Relaxed point defects in Y3ScO6 (Ia-3)

Each is one defect in a periodic cell, named by the atoms that it adds and removes. Nearby atoms may have rearranged, and its site needn't be the most stable one. Unless it was free, the lattice is the bulk crystal's, which may come from another functional.

Pt in place of one Sc atom (O48PtSc7Y24, charge -3), loosely relaxed in r2SCAN:
80
Lattice="0 0 -10.4212 0 10.4212 0 10.4212 0 0" pbc="T T T"
Sc 5.22 0.004 -10.411
Y 2.567 2.984 -10.365
Sc 5.21 5.185 -10.417
Sc 10.419 5.226 -10.398
Y 7.802 7.425 -10.392
Y 2.607 8.166 -10.362
Pt 0.353 1.188 -10.182
O 6.626 3.854 -9.48
O 1.4 6.509 -9.47
O 3.818 1.348 -9.445
O 6.143 6.57 -9.072
O 8.687 8.876 -9.118
O 4.355 9.033 -9.071
O 6.526 0.966 -9.019
O 0.951 3.913 -9.007
O 3.889 4.248 -8.973
O 9.071 6.071 -9.014
O 9.203 1.562 -8.932
O 1.536 9.099 -8.67
Y 5.229 2.581 -8.194
Y 10.362 7.81 -8.155
Y 2.951 0.008 -7.84
Y 8.142 0.002 -7.782
Y 2.233 5.242 -7.818
Y 7.451 5.164 -7.822
Y 0.034 2.594 -7.451
Y 5.239 7.826 -7.447
O 1.341 0.971 -6.606
O 9.082 4.23 -6.6
O 3.904 6.172 -6.619
O 6.528 9.46 -6.59
O 4.256 1.428 -6.536
O 6.183 3.772 -6.517
O 0.938 6.597 -6.532
O 9.457 9.014 -6.458
O 1.438 3.879 -6.156
O 6.641 6.52 -6.166
O 3.807 9.08 -6.17
O 9.027 1.344 -6.097
Sc 10.414 0 -5.193
Y 2.602 2.222 -5.207
Sc 0.004 5.196 -5.217
Sc 5.218 5.199 -5.2
Y 2.595 7.439 -5.241
Y 7.82 8.175 -5.193
Sc 5.186 10.415 -5.231
Y 7.848 2.954 -5.146
O 1.381 9.062 -4.37
O 6.56 1.325 -4.301
O 8.991 6.516 -4.275
O 3.783 3.883 -4.232
O 0.985 1.384 -3.907
O 9.505 3.839 -3.878
O 4.248 6.633 -3.874
O 6.131 8.97 -3.905
O 3.883 0.931 -3.822
O 6.537 4.24 -3.77
O 1.342 6.133 -3.83
O 9.069 9.424 -3.746
Y 5.177 2.586 -2.962
Y 0.017 7.788 -2.989
Y 2.292 10.289 -2.651
Y 7.393 0.004 -2.646
Y 2.976 5.247 -2.568
Y 8.196 5.214 -2.585
Y 0.069 2.62 -2.259
Y 5.219 7.81 -2.212
O 8.762 1.434 -1.942
O 1.324 8.642 -1.56
O 1.357 4.322 -1.376
O 6.522 6.136 -1.42
O 3.966 9.454 -1.395
O 6.062 1.389 -1.331
O 4.25 3.808 -1.329
O 9.424 6.681 -1.343
O 1.774 1.377 -1.241
O 6.674 9.073 -0.986
O 9.004 3.984 -0.942
O 3.835 6.528 -0.911
Y 7.838 2.25 -0.102

Pt in place of one Sc atom (O48PtSc7Y24, charge -2, atomic moments summing to 1 μB), loosely relaxed in r2SCAN:
80
Lattice="0 0 -10.4212 0 10.4212 0 10.4212 0 0" pbc="T T T"
Y 2.615 3.005 -10.374
Sc 10.419 5.224 -10.402
Y 7.807 7.437 -10.391
Y 2.611 8.159 -10.375
Sc 5.215 10.415 -10.415
Pt 0.387 1.006 -10.121
O 6.619 3.865 -9.476
O 1.404 6.497 -9.465
O 3.811 1.347 -9.448
O 6.148 6.582 -9.077
O 8.714 8.903 -9.139
O 4.346 9.032 -9.074
O 6.542 0.984 -9.019
O 9.276 1.558 -9.004
O 0.961 3.856 -9.033
O 3.888 4.252 -8.981
O 9.08 6.075 -9.02
O 1.516 9.138 -8.718
Y 5.222 2.589 -8.183
Y 10.366 7.813 -8.159
Y 2.232 5.232 -7.812
Y 7.45 5.184 -7.821
Y 2.963 10.419 -7.825
Y 8.133 10.417 -7.78
Y 0.031 2.617 -7.41
Y 5.237 7.825 -7.448
O 1.339 0.977 -6.606
O 9.082 4.242 -6.601
O 3.895 6.174 -6.623
O 6.534 9.464 -6.599
O 4.26 1.425 -6.532
O 6.183 3.781 -6.525
O 0.943 6.602 -6.533
O 9.464 9.022 -6.465
O 1.429 3.882 -6.152
O 6.636 6.527 -6.166
O 3.81 9.078 -6.166
O 9.02 1.352 -6.131
Y 2.61 2.225 -5.208
Y 7.831 2.964 -5.162
Sc 5.214 5.207 -5.203
Sc 10.418 5.219 -5.212
Y 2.598 7.439 -5.234
Y 7.823 8.177 -5.198
Sc 5.192 10.412 -5.223
Sc 10.412 10.418 -5.199
O 1.391 9.075 -4.354
O 6.572 1.328 -4.297
O 8.99 6.521 -4.264
O 3.784 3.884 -4.233
O 0.992 1.391 -3.89
O 9.492 3.832 -3.884
O 4.246 6.63 -3.874
O 6.138 8.971 -3.905
O 3.883 0.938 -3.815
O 6.538 4.245 -3.775
O 1.336 6.141 -3.819
O 9.074 9.434 -3.754
Y 5.187 2.593 -2.973
Y 0.015 7.798 -2.98
Y 2.282 10.296 -2.661
Y 7.399 0.005 -2.644
Y 2.971 5.24 -2.576
Y 8.192 5.216 -2.586
Y 0.028 2.632 -2.292
Y 5.217 7.814 -2.217
O 8.8 1.379 -1.863
O 1.289 8.696 -1.533
O 1.358 4.268 -1.383
O 6.529 6.146 -1.421
O 3.952 9.464 -1.4
O 6.062 1.395 -1.333
O 4.253 3.805 -1.331
O 9.433 6.665 -1.338
O 1.678 1.345 -1.158
O 6.666 9.078 -0.984
O 9.017 3.952 -0.942
O 3.829 6.526 -0.926
Y 7.777 2.258 -0.111
Sc 5.219 5.204 -0.001

Pt in place of one Sc atom (O48PtSc7Y24, charge +2, atomic moments summing to 0.9 μB), loosely relaxed in r2SCAN:
80
Lattice="0 0 -10.4212 0 10.4212 0 10.4212 0 0" pbc="T T T"
Y 7.794 2.245 -10.405
Y 2.614 2.988 -10.395
O 9.071 9.165 -9.566
O 3.802 1.333 -9.473
O 6.637 3.875 -9.46
O 1.421 6.574 -9.459
O 9.548 1.335 -9.142
O 0.954 3.813 -9.092
O 6.171 6.635 -9.101
O 4.191 9.002 -9.095
O 1.263 9.584 -9.098
O 6.561 0.967 -9.001
O 3.876 4.245 -9.008
O 9.088 6.218 -9.002
Y 5.216 2.616 -8.173
Y 0.001 7.791 -8.189
Y 2.989 0.036 -7.798
Y 8.166 0.003 -7.777
Y 2.245 5.221 -7.812
Y 7.449 5.225 -7.81
Y 5.193 7.812 -7.453
Y 0.023 2.623 -7.447
O 1.328 0.955 -6.617
O 9.096 4.25 -6.634
O 3.874 6.175 -6.623
O 0.957 6.641 -6.553
O 9.458 9.004 -6.575
O 6.537 9.456 -6.637
O 4.244 1.42 -6.545
O 6.176 3.802 -6.547
O 9.002 1.337 -6.211
O 1.412 3.876 -6.18
O 6.617 6.545 -6.178
O 3.781 9.099 -6.177
Sc 5.208 0 -5.213
Sc 10.419 0.002 -5.212
Y 2.613 2.248 -5.202
Y 7.809 2.974 -5.221
Sc 5.208 5.21 -5.213
Sc 10.419 5.213 -5.214
Y 2.611 7.448 -5.201
Y 7.805 8.174 -5.227
O 6.634 1.323 -4.25
O 3.799 3.876 -4.246
O 9.005 6.547 -4.245
O 1.415 9.087 -4.216
O 9.463 3.784 -3.874
O 4.245 6.62 -3.879
O 6.175 9.003 -3.881
O 3.881 0.967 -3.788
O 0.963 1.42 -3.849
O 6.543 4.248 -3.803
O 1.322 6.171 -3.793
O 9.09 9.466 -3.808
Y 5.226 2.612 -2.972
Y 10.399 7.799 -2.98
Y 2.97 5.2 -2.615
Y 8.173 5.199 -2.613
Y 2.252 10.417 -2.648
Y 7.43 10.39 -2.629
Y 5.2 7.807 -2.253
Y 10.413 2.631 -2.237
O 1.33 4.204 -1.425
O 6.543 6.179 -1.418
O 3.859 9.457 -1.424
O 9.156 0.837 -1.327
O 6.226 1.419 -1.33
O 4.246 3.788 -1.324
O 9.464 6.61 -1.335
O 0.869 9.087 -1.284
O 9 3.85 -0.965
O 3.784 6.546 -0.964
O 6.616 9.09 -0.953
O 1.347 1.258 -0.861
Pt -0.001 0 -0.002
Sc 5.209 0 -0.001
Sc 0 5.213 -0.003
Sc 5.211 5.21 -0.002
Y 7.804 7.434 -0.029
Y 2.624 8.178 -0.024

Pt in place of one Sc atom (O96PtSc15Y48, charge +1), relaxed in r2SCAN:
160
Lattice="-10.4212 -10.4212 0 -10.4212 0 -10.4212 0 -10.4212 -10.4212" pbc="T T T"
O -11.781 -11.709 -19.94
O -14.664 -14.207 -19.516
O -16.971 -16.599 -19.428
Y -13.397 -15.628 -18.238
Y -12.661 -10.427 -18.221
Y -15.638 -13.031 -17.869
Y -10.402 -7.813 -17.868
O -14.299 -11.387 -17.056
O -16.599 -19.428 -16.971
O -14.671 -17.05 -16.97
O -16.97 -14.671 -17.05
O -11.393 -11.846 -16.982
O -9.092 -9.466 -17.049
O -19.428 -16.971 -16.599
O -14.221 -14.304 -16.595
O -11.845 -9.088 -16.631
Y -13.031 -17.869 -15.638
Sc -15.636 -15.637 -15.637
Y -18.238 -13.397 -15.628
Y -13.032 -12.667 -15.633
Sc -10.42 -10.426 -15.627
Y -7.815 -8.187 -15.626
O -14.207 -19.516 -14.665
O -17.05 -16.97 -14.671
O -11.839 -14.304 -14.672
O -9.01 -11.753 -14.675
O -14.212 -9.091 -14.674
O -11.387 -17.056 -14.299
O -16.595 -14.222 -14.304
O -14.671 -11.84 -14.304
O -9.467 -9.008 -14.304
O -11.38 -6.627 -14.302
O -14.303 -16.596 -14.222
O -19.516 -14.665 -14.207
O -9.091 -14.674 -14.212
O -11.755 -11.383 -14.226
O -6.54 -9.462 -14.216
Y -15.627 -18.238 -13.397
Y -10.423 -13.028 -13.395
Y -17.869 -15.638 -13.031
Y -12.667 -15.632 -13.032
Y -13.395 -10.423 -13.028
Y -8.188 -10.422 -13.025
Y -2.974 -10.441 -13.03
Y -12.655 -5.215 -13.027
Y -10.428 -18.222 -12.661
Y -15.632 -13.032 -12.667
Y -5.215 -13.027 -12.655
Y -10.421 -7.817 -12.655
O -11.709 -19.94 -11.782
O -9.087 -16.632 -11.845
O -14.304 -14.672 -11.839
O -11.383 -14.226 -11.755
O -9.46 -11.839 -11.754
O -16.982 -11.393 -11.846
O -6.539 -11.376 -11.835
O -11.754 -9.46 -11.839
O -14.675 -9.01 -11.752
O -4.211 -8.998 -11.755
O -6.169 -6.631 -11.751
O -9.09 -6.168 -11.832
O -11.377 -3.794 -11.75
O -19.94 -11.782 -11.709
O -11.846 -16.983 -11.393
O -17.056 -14.299 -11.387
O -6.627 -14.302 -11.38
O -14.226 -11.755 -11.383
O -3.794 -11.751 -11.377
O -9.003 -9.089 -11.382
O -11.834 -6.539 -11.376
Y -7.813 -17.869 -10.402
Sc -10.426 -15.627 -10.42
Y -13.027 -13.395 -10.422
Y -18.221 -12.661 -10.427
Y -7.817 -12.655 -10.421
Sc -15.627 -10.42 -10.426
Sc -10.421 -10.421 -10.421
Sc -5.215 -10.422 -10.417
Y -13.025 -8.188 -10.422
Y -2.621 -8.182 -10.415
Y -7.815 -7.448 -10.42
Sc -10.417 -5.215 -10.422
Sc -5.21 -5.211 -10.421
Y -13.029 -2.974 -10.44
O -9.008 -14.304 -9.467
O -11.839 -11.754 -9.46
O -17.048 -9.092 -9.465
O -6.616 -9.087 -9.459
O -14.215 -6.54 -9.462
O -3.786 -6.544 -9.455
O -8.996 -3.86 -9.449
O -9.465 -17.049 -9.092
O -14.673 -14.212 -9.091
O -16.631 -11.845 -9.088
O -6.167 -11.832 -9.09
O -0.901 -9.061 -9.134
O -11.382 -9.004 -9.088
O -9.459 -6.616 -9.087
O -9.133 -0.902 -9.061
O -11.752 -14.675 -9.01
O -9.088 -11.382 -9.003
O -14.303 -9.467 -9.008
O -3.86 -9.45 -8.997
O -6.538 -6.171 -9.003
O -11.755 -4.211 -8.998
Y -10.421 -13.025 -8.188
Y -15.627 -7.815 -8.188
Y -5.209 -7.81 -8.176
Y -10.414 -2.621 -8.181
Y -8.187 -15.627 -7.815
Y -17.868 -10.402 -7.813
Y -12.654 -10.421 -7.817
Y -7.447 -10.42 -7.815
Y -8.175 -5.21 -7.81
Y -2.974 -5.205 -7.812
Y -10.42 -7.815 -7.447
Y -5.215 -2.605 -7.446
O -14.302 -11.381 -6.627
O -9.087 -9.459 -6.616
O -11.751 -6.169 -6.631
O -1.326 -6.178 -6.635
O -6.539 -4.247 -6.621
O -9.462 -14.216 -6.54
O -11.376 -11.835 -6.539
O -6.171 -9.003 -6.538
O -4.247 -6.621 -6.539
O -9.455 -3.787 -6.543
O -6.63 -11.752 -6.169
O -11.832 -9.09 -6.167
O -9.003 -6.539 -6.171
O -3.792 -3.873 -6.172
O -6.635 -1.326 -6.178
Y -13.027 -12.656 -5.216
Sc -10.422 -10.417 -5.215
Sc -5.21 -10.421 -5.211
Y -7.81 -8.176 -5.209
Y -2.605 -7.446 -5.215
Sc -10.421 -5.211 -5.211
Sc -5.206 -5.206 -5.206
Sc 0 -5.211 -5.211
Y -7.811 -2.974 -5.205
Sc -5.21 0 -5.211
O -8.997 -11.755 -4.211
O -6.621 -6.539 -4.247
O -1.414 -3.872 -4.243
O -9.449 -8.997 -3.86
O -6.172 -3.793 -3.873
O -4.244 -1.414 -3.872
O -11.75 -11.377 -3.794
O -6.543 -9.455 -3.787
O -3.873 -6.172 -3.793
Y -10.441 -13.03 -2.974
Y -5.204 -7.812 -2.974
Y -8.181 -10.415 -2.621
Y -7.445 -5.215 -2.605
O -3.872 -4.244 -1.414
O -6.178 -6.635 -1.326
O -9.061 -9.134 -0.902
Sc -5.211 -5.211 0
Pt 0 0 0

Pt in place of one Sc atom (O96PtSc15Y48, charge +3, atomic moments summing to 1.8 μB), relaxed in r2SCAN:
160
Lattice="-10.4212 -10.4212 0 -10.4212 0 -10.4212 0 -10.4212 -10.4212" pbc="T T T"
O -11.755 -11.68 -20.003
O -14.664 -14.21 -19.518
O -16.973 -16.6 -19.428
Y -13.396 -15.629 -18.233
Y -12.677 -10.426 -18.187
Y -15.643 -13.034 -17.872
Y -10.391 -7.797 -17.854
O -14.295 -11.386 -17.056
O -9.093 -9.48 -17.064
O -16.599 -19.429 -16.976
O -14.671 -17.054 -16.971
O -16.97 -14.671 -17.049
O -11.399 -11.853 -17.007
O -11.85 -9.085 -16.653
O -19.429 -16.978 -16.599
O -14.226 -14.305 -16.596
Y -13.034 -17.874 -15.643
Sc -15.637 -15.637 -15.637
Y -18.235 -13.395 -15.629
Y -13.036 -12.676 -15.627
Sc -10.415 -10.434 -15.617
Y -7.812 -8.189 -15.621
O -14.21 -19.52 -14.665
O -17.053 -16.973 -14.67
O -11.844 -14.314 -14.67
O -9.015 -11.752 -14.677
O -14.214 -9.092 -14.676
O -11.38 -17.061 -14.292
O -16.598 -14.228 -14.301
O -14.672 -11.844 -14.308
O -9.471 -9.015 -14.316
O -11.382 -6.625 -14.306
O -14.302 -16.599 -14.225
O -19.519 -14.665 -14.208
O -9.092 -14.676 -14.218
O -11.753 -11.387 -14.237
O -6.536 -9.46 -14.217
Y -15.628 -18.234 -13.394
Y -10.424 -13.034 -13.393
Y -17.874 -15.644 -13.035
Y -12.674 -15.633 -13.031
Y -3.001 -10.454 -13.046
Y -13.393 -10.425 -13.033
Y -8.183 -10.421 -13.023
Y -12.656 -5.222 -13.032
Y -10.418 -18.193 -12.677
Y -15.627 -13.034 -12.675
Y -5.223 -13.034 -12.652
Y -10.423 -7.82 -12.66
O -9.084 -16.657 -11.854
O -17.007 -11.4 -11.855
O -14.31 -14.674 -11.842
O -11.384 -14.243 -11.752
O -9.458 -11.842 -11.756
O -6.529 -11.369 -11.828
O -11.755 -9.458 -11.841
O -14.678 -9.015 -11.752
O -4.177 -8.988 -11.756
O -6.167 -6.626 -11.75
O -9.091 -6.165 -11.828
O -11.37 -3.79 -11.75
O -11.666 -20.029 -11.743
O -20 -11.744 -11.685
O -11.848 -17.021 -11.398
O -17.062 -14.291 -11.378
O -6.627 -14.305 -11.382
O -14.238 -11.753 -11.383
O -3.786 -11.748 -11.368
O -9.001 -9.087 -11.385
O -11.829 -6.531 -11.371
Y -13.045 -2.995 -10.452
Y -7.798 -17.848 -10.39
Sc -10.43 -15.62 -10.41
Y -13.031 -13.394 -10.424
Y -18.197 -12.672 -10.436
Y -7.819 -12.658 -10.421
Sc -15.618 -10.414 -10.436
Sc -10.421 -10.421 -10.421
Sc -5.224 -10.428 -10.406
Y -13.023 -8.184 -10.422
Y -2.646 -8.171 -10.406
Y -7.811 -7.448 -10.418
Sc -10.413 -5.223 -10.433
Sc -5.21 -5.211 -10.421
O -9.013 -14.311 -9.471
O -11.841 -11.756 -9.457
O -17.056 -9.094 -9.475
O -6.604 -9.089 -9.459
O -3.78 -6.551 -9.465
O -14.216 -6.538 -9.461
O -8.995 -3.821 -9.444
O -0.842 -9.098 -9.157
O -9.472 -17.053 -9.092
O -14.676 -14.217 -9.092
O -16.666 -11.854 -9.086
O -6.164 -11.827 -9.091
O -11.384 -9.001 -9.086
O -9.458 -6.6 -9.09
O -9.176 -0.814 -9.1
O -11.751 -14.678 -9.015
O -9.087 -11.384 -9.001
O -14.313 -9.473 -9.015
O -3.835 -9.443 -8.988
O -6.532 -6.169 -9
O -11.758 -4.186 -8.989
Y -10.42 -13.023 -8.182
Y -15.62 -7.809 -8.191
Y -5.215 -7.808 -8.168
Y -10.424 -2.65 -8.165
Y -8.187 -15.62 -7.811
Y -17.842 -10.388 -7.796
Y -12.659 -10.422 -7.819
Y -7.449 -10.418 -7.81
Y -8.168 -5.21 -7.811
Y -2.968 -5.198 -7.808
Y -10.417 -7.809 -7.449
Y -5.214 -2.609 -7.448
O -14.306 -11.382 -6.625
O -9.09 -9.456 -6.605
O -11.751 -6.167 -6.625
O -1.323 -6.178 -6.635
O -6.54 -4.243 -6.618
O -9.462 -3.781 -6.551
O -9.461 -14.218 -6.537
O -11.371 -11.828 -6.527
O -6.17 -8.999 -6.534
O -4.244 -6.615 -6.542
O -6.628 -11.75 -6.167
O -11.827 -9.09 -6.165
O -8.998 -6.529 -6.172
O -3.789 -3.869 -6.172
O -6.632 -1.323 -6.177
Y -13.031 -12.654 -5.222
Sc -10.427 -10.408 -5.225
Sc -5.211 -10.421 -5.211
Y -7.806 -8.166 -5.215
Y -2.608 -7.447 -5.213
Sc -10.421 -5.21 -5.211
Sc -5.205 -5.206 -5.206
Sc 0 -5.211 -5.211
Y -7.808 -2.968 -5.199
Sc -5.211 0 -5.21
O -8.993 -11.758 -4.189
O -6.617 -6.537 -4.246
O -1.413 -3.864 -4.243
O -6.171 -3.788 -3.872
O -4.243 -1.413 -3.866
O -11.75 -11.363 -3.778
O -6.548 -9.456 -3.786
O -9.443 -8.99 -3.835
O -3.872 -6.171 -3.793
Y -10.451 -13.046 -2.989
Y -5.199 -7.809 -2.971
Y -8.165 -10.417 -2.655
Y -7.446 -5.212 -2.609
O -3.869 -4.243 -1.414
O -6.178 -6.633 -1.324
O -9.087 -9.163 -0.84
Sc -5.21 -5.211 0
Pt 0 0 0

Pt in place of one Sc atom (O96PtSc15Y48, charge -1), relaxed in r2SCAN:
160
Lattice="-10.4212 -10.4212 0 -10.4212 0 -10.4212 0 -10.4212 -10.4212" pbc="T T T"
O -11.837 -11.628 -19.867
O -14.666 -14.192 -19.518
O -16.963 -16.608 -19.439
Y -13.389 -15.6 -18.241
Y -12.684 -10.304 -18.213
Y -15.626 -13.004 -17.873
Y -10.431 -7.783 -17.811
O -16.951 -14.667 -17.064
O -9.077 -9.474 -17.053
O -16.584 -19.424 -16.969
O -14.671 -17.021 -16.965
O -11.375 -11.801 -16.98
O -14.291 -11.352 -17.044
O -19.4 -16.941 -16.578
O -14.208 -14.277 -16.598
O -11.782 -9.106 -16.419
Y -18.244 -13.398 -15.653
Y -13.033 -17.863 -15.641
Sc -15.633 -15.612 -15.623
Y -13.004 -12.639 -15.649
Sc -10.41 -10.413 -15.616
Y -7.805 -8.175 -15.631
O -14.209 -19.507 -14.668
O -17.053 -16.936 -14.664
O -11.831 -14.303 -14.677
O -14.232 -9.09 -14.668
O -8.982 -11.769 -14.642
O -11.375 -17.078 -14.301
O -19.514 -14.718 -14.286
O -16.585 -14.188 -14.3
O -14.647 -11.833 -14.308
O -9.43 -8.988 -14.288
O -11.391 -6.626 -14.269
O -14.297 -16.588 -14.218
O -9.087 -14.69 -14.21
O -11.738 -11.407 -14.199
O -6.54 -9.457 -14.219
Y -15.645 -18.224 -13.4
Y -10.411 -13.037 -13.388
Y -17.88 -15.562 -13.009
Y -12.642 -15.642 -13.035
Y -13.372 -10.413 -13.031
Y -8.185 -10.42 -13.022
Y -2.986 -10.433 -13.01
Y -12.668 -5.204 -13.017
Y -15.598 -13.007 -12.656
Y -5.23 -13.038 -12.661
Y -10.41 -7.798 -12.653
Y -10.432 -18.298 -12.643
O -19.219 -12.469 -12.23
O -6.574 -11.42 -11.853
O -9.089 -16.677 -11.845
O -14.268 -14.669 -11.847
O -16.834 -11.296 -11.804
O -11.74 -9.44 -11.841
O -14.627 -8.984 -11.752
O -4.309 -9.029 -11.78
O -6.196 -6.619 -11.762
O -9.096 -6.13 -11.829
O -11.406 -3.75 -11.757
O -11.766 -19.907 -11.736
O -11.353 -14.246 -11.75
O -9.476 -11.832 -11.746
O -11.848 -16.985 -11.407
O -16.957 -14.309 -11.352
O -6.638 -14.323 -11.385
O -14.151 -11.755 -11.389
O -3.826 -11.755 -11.393
O -9.003 -9.082 -11.38
O -11.825 -6.511 -11.365
Y -7.816 -17.925 -10.413
Sc -10.429 -15.681 -10.416
Y -13.01 -13.416 -10.421
Y -18.158 -12.695 -10.432
Y -7.836 -12.677 -10.425
Sc -15.59 -10.42 -10.417
Sc -10.421 -10.421 -10.421
Sc -5.252 -10.423 -10.424
Y -13.007 -8.165 -10.418
Y -2.684 -8.148 -10.412
Y -7.832 -7.426 -10.42
Sc -10.413 -5.161 -10.427
Sc -5.21 -5.211 -10.421
Y -13.027 -2.918 -10.429
O -9.017 -14.331 -9.478
O -11.84 -11.76 -9.463
O -6.692 -9.088 -9.453
O -14.205 -6.52 -9.457
O -3.882 -6.535 -9.486
O -17.016 -9.087 -9.449
O -8.995 -3.858 -9.436
O -9.437 -17.092 -9.086
O -14.647 -14.223 -9.08
O -6.216 -11.858 -9.09
O -16.534 -11.814 -9.062
O -11.367 -9.01 -9.096
O -9.489 -6.596 -9.093
O -9.075 -0.937 -9.109
O -11.747 -14.712 -9.013
O -9.102 -11.403 -9.001
O -4.008 -9.544 -9.036
O -14.269 -9.421 -8.988
O -6.574 -6.173 -8.995
O -11.754 -4.167 -8.997
O -1.604 -8.393 -8.628
Y -10.433 -13.045 -8.189
Y -15.614 -7.805 -8.181
Y -5.246 -7.836 -8.185
Y -10.411 -2.546 -8.2
Y -8.175 -15.64 -7.826
Y -17.858 -10.409 -7.833
Y -12.658 -10.423 -7.821
Y -7.471 -10.429 -7.811
Y -2.964 -5.277 -7.831
Y -8.2 -5.202 -7.807
Y -10.431 -7.805 -7.455
Y -5.197 -2.618 -7.441
O -9.453 -14.217 -6.574
O -11.414 -11.855 -6.555
O -14.304 -11.385 -6.622
O -9.106 -9.435 -6.644
O -11.756 -6.153 -6.632
O -1.33 -6.128 -6.559
O -6.546 -4.254 -6.624
O -6.196 -9.009 -6.533
O -4.257 -6.654 -6.541
O -9.467 -3.764 -6.542
O -6.611 -11.753 -6.174
O -11.862 -9.073 -6.201
O -9.012 -6.539 -6.165
O -3.791 -3.906 -6.176
O -6.635 -1.335 -6.175
Y -13.038 -12.667 -5.212
Sc -10.434 -10.43 -5.226
Sc -5.211 -10.422 -5.21
Y -7.84 -8.204 -5.194
Y -2.6 -7.445 -5.188
Sc -10.422 -5.21 -5.211
Sc -5.211 -5.231 -5.219
Sc 0 -5.211 -5.211
Y -7.81 -2.979 -5.2
Sc -5.211 0 -5.21
O -9.063 -11.737 -4.428
O -1.443 -3.902 -4.265
O -6.635 -6.566 -4.243
O -9.467 -9.043 -3.863
O -6.172 -3.821 -3.877
O -4.259 -1.419 -3.873
O -11.767 -11.369 -3.789
O -6.552 -9.492 -3.798
O -3.892 -6.176 -3.778
Y -10.412 -13.061 -3.031
Y -5.217 -7.839 -2.969
Y -8.157 -10.543 -2.632
Y -7.454 -5.242 -2.601
O -3.88 -4.234 -1.405
O -6.177 -6.651 -1.325
O -9.003 -9.217 -0.979
Pt -10.419 -10.425 -0.004
Sc -5.211 -5.211 0
